Relaxed structures: amorphous La57Hf35Al8 oxide

A learned potential made each cell by melting and quenching, and DFT then relaxed it at 0 K.

A cell of the glass, with its volume free (Al3Hf13La21O62), relaxed in r2SCAN+rVV10:
99
Lattice="11.356 0 0 0 11.356 0 0 0 11.356" pbc="T T T"
O 9.485 5.191 0.025
La 6.414 0.597 0.075
O 2.919 8.321 0.197
Hf 0.873 8.383 0.263
O 4.37 10.421 0.316
O 10.803 0.603 0.506
O 1.048 3.066 0.5
La 7.194 4.591 0.628
La 7.173 8.649 0.82
O 1.088 6.46 0.959
O 10.374 8.583 1.056
Hf 4.256 2.991 1.2
O 6.158 2.554 1.363
La 3.676 6.382 1.395
O 1.692 10.067 1.507
Al 3.484 9.507 1.697
O 7.782 6.6 1.761
O 7.571 10.744 1.833
O 8.822 3.371 1.923
O 2.952 1.635 1.996
O 4.979 8.291 1.962
La 10.222 6.177 2.092
O 2.987 4.27 2.336
O 5.601 5.225 2.4
Hf 1.356 2.974 2.517
La 10.734 10.769 2.475
O 0.684 1.207 3.177
O 11.208 4.183 3.231
O 2.843 8.067 3.153
O 4.116 10.399 3.195
Hf 6.921 6.359 3.627
O 6.77 8.482 3.832
Hf 4.74 8.607 4.026
La 8.853 2.972 4.072
O 8.88 6.3 4.141
O 0.241 6.714 4.124
O 9.441 0.531 4.174
La 2.748 0.644 4.232
La 7.312 10.851 4.192
O 4.608 1.977 4.413
La 4.341 4.315 4.433
O 2.031 3.27 4.523
O 0.292 9.568 4.526
O 7.001 4.573 4.703
O 5.119 6.703 4.758
Hf 1.596 8.074 4.753
Hf 0.863 4.861 4.893
O 2.521 5.947 5.216
O 7.233 1.683 5.329
O 3.389 8.931 5.695
La 9.865 7.531 5.771
O 8.608 9.539 5.802
O 5.433 10.811 6.002
Hf 5.479 1.606 6.198
La 10.392 11.076 6.192
O 10.927 4.494 6.318
O 0.445 1.746 6.533
O 3.406 0.925 6.739
O 5.021 3.667 6.674
O 0.906 7.627 6.687
La 7.205 4.777 7.023
La 3.743 6.71 7.094
O 1.341 10.476 7.2
Hf 3.801 10.299 7.262
O 8.75 6.431 7.386
O 8.827 2.915 7.616
Hf 10.793 3.067 7.743
O 5.985 6.923 7.768
O 8.677 0.088 7.926
Hf 1.732 1.068 8.009
La 7.49 9.266 7.997
O 6.224 1.751 8.178
O 10.205 9.016 8.194
Hf 0.871 8.806 8.35
Al 7.943 1.593 8.454
O 2.984 8.586 8.457
O 5.28 9.82 8.552
O 3.211 5.337 8.718
O 11.214 1.339 9.028
O 2.189 2.732 8.968
La 4.49 3.354 9.096
O 3.01 11.154 9.141
O 10.97 4.267 9.302
La 9.756 6.453 9.469
Al 6.298 6.645 9.472
O 6.569 4.897 9.562
O 0.643 7.28 9.788
O 7.774 7.485 9.961
La 9.862 10.851 10.033
Hf 4.107 9.169 10.098
O 8.266 1.721 10.204
O 0.751 9.882 10.172
La 1.644 4.951 10.285
O 7.601 10.178 10.328
O 5.224 7.552 10.545
O 4.22 1.816 10.95
O 4.108 4.518 11.25
La 2.03 0.613 11.308
La 10.12 2.825 11.289

A cell of the glass, with its volume free (Al3Hf13La21O62), relaxed in r2SCAN+rVV10:
99
Lattice="11.448 0 0 0 11.448 0 0 0 11.448" pbc="T T T"
O 7.954 10.139 0.096
La 7.45 7.883 0.168
O 2.202 9.076 0.166
O 0.718 3.306 0.391
O 10.245 7.989 0.357
O 2.914 4.853 0.461
La 6.139 11.263 0.58
O 2.893 0.95 0.771
O 5.287 8.807 0.898
O 10.308 1.037 1.083
O 8.493 5.906 1.119
La 9.992 10.226 1.117
O 0.366 6.14 1.614
O 4.786 3.109 1.758
O 9.21 3.301 1.793
La 4.806 5.449 1.786
O 0.951 10.752 1.987
Hf 9.986 7.012 2.109
La 1.515 8.508 2.24
Al 2.557 11.418 2.197
La 2.084 2.937 2.272
Al 8.408 4.7 2.357
O 8.418 8.442 2.377
Al 4.703 8.801 2.538
O 6.131 0.63 2.741
O 3.59 10.127 2.744
Hf 9.69 1.642 2.853
O 3.595 7.423 2.855
O 6.808 4.579 3.046
Hf 6.161 2.551 3.184
O 10.915 8.321 3.3
O 9.197 11.127 3.332
O 2.909 4.713 3.394
O 2.672 1.027 3.592
O 9.421 5.546 3.606
O 11.355 2.371 3.71
O 5.954 9.246 3.667
O 8.089 2.292 3.941
Hf 7.906 9.617 4.003
Hf 2.98 6.246 4.561
O 5.122 6.322 4.728
La 4.843 11.254 4.664
O 5.403 2.226 4.941
La 11.044 4.356 4.989
O 1 6.272 5.11
La 0.862 0.547 5.175
La 7.463 5.869 5.259
O 8.497 8.241 5.279
O 1.228 9.708 5.32
O 7.183 10.817 5.564
La 10.882 8.147 5.734
La 7.987 1.532 6.176
O 9.047 4.122 6.237
O 3.297 7.923 6.205
O 2.174 2.128 6.322
O 3.305 5.176 6.285
O 10.219 0.908 6.377
O 3.84 10.814 6.696
Hf 4.791 6.662 6.76
La 4.41 3.139 6.949
O 6.016 4.821 6.891
O 6.618 7.307 7.102
Hf 2.225 9.521 7.083
O 0.175 3.789 7.308
O 10.298 6.323 7.402
O 5.858 1.183 7.648
O 9.861 9.529 7.616
O 0.979 11.295 7.613
O 0.93 8.149 7.729
La 7.533 9.291 7.717
La 1.698 5.832 7.918
Hf 1.388 2.167 8.135
Hf 9.941 4.518 8.085
Hf 10.384 11.4 8.248
O 8.434 0.625 8.505
O 4.199 6.414 8.645
Hf 4.525 11.253 8.592
O 2.459 3.708 8.868
O 8.345 3.568 9.047
O 2.996 9.833 9.039
O 2.912 1.144 9.131
La 6.612 5.523 9.161
O 5.687 9.735 9.161
O 11.227 1.616 9.275
O 5.556 3.422 9.337
Hf 6.984 1.91 9.404
O 8.226 7.52 9.428
La 10.618 7.942 9.46
O 10.867 4.934 9.914
O 10.861 10.336 10.048
O 1.58 6.691 10.09
O 5.296 0.89 10.2
La 3.803 7.963 10.394
La 1.556 11.046 10.592
La 3.786 2.817 10.72
La 9.924 2.743 11.043
O 7.615 1.728 11.231
O 5.645 6.239 11.161
Hf 0.989 5.261 11.385

A cell of the glass, with its volume free (Al3Hf13La21O62), relaxed in r2SCAN+rVV10:
99
Lattice="11.4615 0 0 0 11.4615 0 0 0 11.4615" pbc="T T T"
Al 3.799 1.138 0.249
Hf 7.729 5.663 0.383
O 1.999 10.335 0.376
O 7.146 3.696 0.483
O 8.045 0.865 0.667
Hf 5.066 3.855 0.73
O 5.665 5.846 0.688
La 6.313 10.498 0.656
O 5.363 1.843 0.804
La 0.815 8.345 0.909
O 2.571 6.78 1.326
O 8.478 8.953 1.261
O 0.019 0.875 1.469
O 0.584 4.313 1.773
O 3.313 0.804 1.9
Hf 7.229 2.162 2.004
O 3.547 4.204 1.987
O 8.791 5.748 1.999
La 9.607 10.978 1.979
Hf 1.598 11.29 2.199
La 4.708 7.413 2.257
Hf 1.882 5.45 2.723
O 0.013 9.768 2.714
O 5.602 9.545 2.767
O 8.764 2.999 2.88
O 5.986 3.645 2.864
La 9.456 7.543 3.116
O 6.82 0.568 3.169
La 11.098 2.589 3.166
O 0.416 6.697 3.37
O 2.644 9.972 3.378
O 6.895 7.16 3.514
La 4.362 0.041 3.877
O 1.367 0.947 3.942
O 3.81 6.089 3.923
Hf 4.317 4.043 3.975
O 9.755 0.61 4.122
Al 6.553 8.782 4.066
O 2.139 4.235 4.365
La 7.772 4.623 4.38
O 8.061 9.621 4.411
O 4.142 2.249 4.892
Hf 7.943 0.406 4.95
La 0.921 10.139 5.052
O 9.279 6.325 5.17
O 5.374 8.671 5.412
O 11.133 3.411 5.457
O 5.638 4.548 5.478
O 7.702 2.291 5.555
La 0.197 5.909 5.739
O 5.932 0.134 5.855
La 1.953 2.476 5.938
O 11.115 8.512 6.096
O 3.19 10.589 6.26
La 8.824 8.554 6.502
La 4.171 6.252 6.599
O 0.852 0.37 6.724
O 8.822 11.192 6.687
Hf 5.091 10.03 6.785
La 5.658 2.378 6.935
O 2.021 6.98 6.868
La 10.187 1.928 7.051
O 3.524 4.012 7.411
Al 2.359 0.008 7.6
O 7.215 7.142 7.633
O 6.871 9.618 7.705
O 3.436 1.387 7.846
O 10.849 6.223 7.928
O 8.666 3.418 8.022
O 0.918 2.585 8.322
La 8.744 5.64 8.379
La 0.575 8.133 8.384
O 4.483 9.346 8.584
Hf 8.129 11.018 8.61
O 6.913 1.083 8.696
O 4.92 6.697 8.78
O 9.577 9.017 8.753
O 1.904 10.504 8.976
O 9.713 0.67 9.147
Hf 2.684 3.135 9.111
Hf 6.26 8.157 9.151
O 1.847 4.823 9.884
La 8.411 2.463 10.212
O 7.458 9.827 10.213
O 2.062 8.044 10.267
Hf 3.318 9.696 10.278
La 0.299 0.661 10.45
O 4.368 3.862 10.358
O 7.646 7.169 10.411
O 8.967 4.823 10.532
La 3.569 6.225 10.514
O 2.52 1.811 10.724
Hf 9.234 8.693 10.78
O 10.602 2.608 10.906
O 4.475 11.215 10.908
La 11.327 4.69 11.041
O 4.867 8.505 11.119
O 10.582 7.234 11.164
O 10.592 10.06 11.32

A cell of the glass, with its volume free (Al3Hf13La21O62), relaxed in r2SCAN+rVV10:
99
Lattice="11.4529 0 0 0 11.4529 0 0 0 11.4529" pbc="T T T"
O 9.613 4.566 0.17
O 9.062 0.741 0.26
O 7.028 2.63 0.39
O 4.037 3.077 0.717
La 2.382 5.686 0.665
Hf 11.035 0.435 0.824
O 6.821 5.486 0.79
Al 8.556 5.936 0.821
O 1.61 0.357 0.895
O 0.105 6.408 1.044
O 2.696 9.101 1.164
O 5.553 11.223 1.376
Hf 3.378 10.953 1.6
Hf 8.433 2.127 1.74
O 8.35 9.537 1.736
O 10.531 2.136 2.018
Hf 6.419 9.393 1.999
La 10.818 8.466 2.097
O 1.587 3.707 2.207
La 10.869 4.542 2.51
O 8.939 6.304 2.545
O 3.985 5.327 2.556
O 10.967 11.007 2.706
Hf 3.519 3.298 2.841
O 3.293 1.158 2.87
O 5.839 7.704 2.854
O 8.414 3.731 2.966
O 7.796 1.003 3.161
La 6.299 5.287 3.174
La 3.289 7.87 3.235
O 4.244 10.002 3.204
O 1.087 8.075 3.554
O 5.418 3.086 3.683
La 0.876 1.466 3.894
O 6.785 9.97 3.9
La 5.415 0.592 4.07
O 9.762 8.363 4.22
La 9.023 10.588 4.351
O 10.911 5.632 4.584
O 2.638 3.086 4.661
Hf 9.095 6.511 4.669
O 7.072 6.584 5.02
Hf 6.179 8.432 5.055
La 8.3 2.546 5.174
O 4.421 7.396 5.252
O 10.592 2.309 5.438
O 7.446 0.399 5.656
La 0.419 8.222 5.749
O 8.593 4.721 5.878
O 1.599 0.979 6.021
O 2.329 9.587 6.056
O 10.607 10.343 6.244
O 5.125 9.63 6.304
O 4.318 0.885 6.353
O 7.658 8.958 6.393
Hf 3.059 2.69 6.592
O 9.776 7.082 6.636
La 10.789 4.794 6.825
O 2.063 6.946 6.909
Hf 3.666 8.218 6.97
Hf 2.738 11.188 7.226
O 1.374 3.622 7.32
O 4.189 4.139 7.265
La 6.435 4.758 7.315
O 7.209 2.491 7.425
La 6.387 11.224 7.421
Al 8.44 7.849 7.51
La 11.436 1.619 7.647
Hf 10.594 10.145 8.167
O 7.447 6.66 8.3
O 4.577 7.002 8.304
O 2.778 1.568 8.396
O 3.561 9.771 8.467
O 0.986 11.103 8.492
La 2.623 5.505 8.639
O 0.323 8.594 8.578
O 9.994 3.232 8.724
O 9.478 0.251 8.778
O 9.087 8.867 8.818
O 11.329 5.425 9.041
La 8.01 2.133 9.568
O 6.418 4.124 9.595
O 6.617 0.068 9.869
La 6.08 7.058 10.111
La 10.824 7.267 10.161
Hf 11.024 3.861 10.328
O 1.919 7.173 10.345
La 2.028 9.455 10.25
O 1.59 4.128 10.556
O 0.051 1.903 10.681
La 2.462 1.91 10.691
O 4.378 5.579 10.799
La 8.522 10.037 10.86
Al 5.495 10.923 11.05
O 3.784 11.225 10.986
O 8.667 7.346 11.251
O 6.095 9.226 11.294
Hf 5.649 4.049 11.391
O 10.922 9.949 11.355

A cell of the glass, with its volume free (Al3Hf13La21O62), relaxed in r2SCAN+rVV10:
99
Lattice="11.4227 0 0 0 11.4227 0 0 0 11.4227" pbc="T T T"
O 9.317 1.18 0.025
O 1.36 10.811 0.135
La 0.319 4.296 0.186
O 3.668 1.815 0.276
La 0.19 8.181 0.934
Hf 3.92 3.856 1.016
La 4.089 7.66 1.009
Hf 1.807 1.286 1.12
La 5.257 0.058 1.244
O 6.734 1.849 1.152
O 9.727 3.632 1.256
Al 9.767 1.894 1.535
O 7.217 10.112 1.568
O 0.164 6.059 1.73
O 9.373 8.256 1.778
O 1.878 3.234 1.861
O 6.614 7.072 2.001
O 11.327 1.176 2.052
O 3.845 5.593 2.118
O 2.237 8.031 2.415
O 2.981 0.468 2.622
La 9.237 5.819 2.578
O 4.83 9.369 2.606
O 4.921 3.144 2.743
O 8.81 1.539 2.963
Hf 6.926 2.406 2.995
Hf 6.695 8.742 3.007
O 7.537 4.262 3.335
La 9.693 10.719 3.355
La 1.786 5.734 3.479
La 2.674 9.855 3.698
O 5.973 0.795 3.813
La 5.579 5.501 3.794
O 10.87 4.819 3.995
O 0.17 9.393 4.011
La 0.064 2.621 4.191
O 7.796 9.894 4.436
La 3.82 1.888 4.536
O 8.997 6.616 4.731
O 6.067 7.833 4.741
O 2.177 3.531 4.822
O 10.43 0.659 5.035
O 3.662 6.233 5.04
O 5.352 3.612 5.428
Hf 6.381 10.963 5.431
O 0.766 6.649 5.469
O 4.379 10.634 5.495
O 1.634 0.479 5.782
Hf 0.401 8.594 5.795
Hf 10.407 5.633 5.86
O 2.301 9.16 6.062
O 10.594 3.561 6.194
Al 11.383 0.348 6.448
O 7.101 1.018 6.482
La 7.792 7.601 6.506
La 4.384 7.931 6.511
La 3.46 4.527 6.639
O 10.246 7.779 6.858
O 11.177 10.14 7
La 6.94 3.532 7.12
Hf 2.973 11.077 7.077
O 3.888 1.377 7.162
O 8.726 5.357 7.174
O 6.053 6.241 7.206
O 6.645 9.87 7.158
O 11.163 1.385 7.854
O 11.217 5.5 7.885
Hf 11.298 3.376 8.021
O 3.48 6.46 8.079
Hf 7.421 0.061 8.329
O 1.804 3.741 8.295
O 4.965 3.754 8.383
O 3.933 9.613 8.507
Hf 10.351 9.014 8.59
O 9.178 10.716 8.613
O 2.078 0.055 8.876
O 7.476 1.971 8.911
O 0.934 8.716 8.874
O 8.772 7.755 9.008
Hf 9.457 5.784 9.088
La 1.6 6.37 9.258
La 3.271 2.293 9.37
La 5.425 5.764 9.538
O 10.119 3.756 9.602
O 7.713 5.189 9.833
Al 5.177 9.561 9.789
O 6.449 10.745 9.936
La 10.916 0.451 10.09
Hf 2.302 9.8 10.063
O 5.77 8.028 10.392
O 10.851 6.413 10.49
O 10.326 9.47 10.62
O 1.031 2.106 10.811
La 7.771 3.098 10.881
O 2.782 4.765 10.917
O 2.286 7.933 10.967
O 4.07 10.029 11.116
La 8.102 8.834 11.256
O 5.529 4.197 11.356
